Tetragonal La2Ru3CoAl4 from first principles

La2Ru3CoAl4 was derived from La2Ru3CoGa4 (P-4m2; itself a constructed crystal) by replacing Ga by Al.

How was it computed?
The DFT code relaxed the cell in r2SCAN, with the DFT code's soft PAW datasets, plane waves to 500 eV, Gaussian smearing of 0.1 eV. A copy was also relaxed with the hybrid HSE12s, PBEsol and the machine-learned potential PET-OMat-S.

Computing times, on virtual CPUs of a shared AMD EPYC server
Method | k-points | One run
r2SCAN | 8×8×4 | 1.9 min on 1 CPU
PBEsol | 8×8×4 | 58 s on 1 CPU
r2SCAN (second run) | 8×8×4 | 2.8 min on 2 CPUs
HSE12s | 8×8×4 | 91 s on 8 CPUs
PET-OMat-S | n/a | under 1 s on 1 CPU
One run is the wall time to compute the 10-atom cell from scratch, at fixed geometry with those k-points, plus any analysis of its bands, orbitals and charges, which differs between methods.

The properties listed below are for a state with no moment on Co. HSE12s tends to make a metal's bands too wide and its moments too large, so a GGA is often nearer to measurement. HSE12s is a refit of the screened hybrid HSE06, with more exact exchange of half the range. The density of states is a broadened average over interpolated bands, and can be 20% or more from the value at the Fermi level itself.

Where are the atoms?
The crystal is tetragonal (P-4m2). Its primitive cell in POSCAR format:
La2Ru3CoAl4
1.0
4.4291 0 0
0 4.4291 0
0 0 9.562
Co Al Ru La
1 4 3 2
Direct
0 0 0
0 0.5 0.6079
0.5 0 0.3921
0 0.5 0.8977
0.5 0 0.1023
0.5 0.5 0
0.5 0.5 0.5
0 0 0.5
0 0.5 0.2539
0.5 0 0.7461

What is known of its stability?
At 0 K, PBEsol finds no imaginary vibration at the zone centre.

What does the calculation predict?
Property | r2SCAN | HSE12s | PBEsol | PET-OMat-S
Formation energy (eV/atom) | −0.441 | n/a | −0.372 | −0.425
Volume per atom (Å³) | 18.76 | 18.60 | 18.28 | 18.96
Bulk modulus (GPa) | 104 | n/a | 109 | 98
Density of states at E_F (states/eV per atom) | 0.46 | 0.39 | 0.51 | n/a
Shear modulus (GPa) | 29 | n/a | 25 | 30
Debye temperature from elasticity (K) | 267 | n/a | 244 | 270
Highest phonon at Γ (cm⁻¹) | n/a | n/a | 388 | 372

It has no band gap in r2SCAN. It has none in HSE12s either.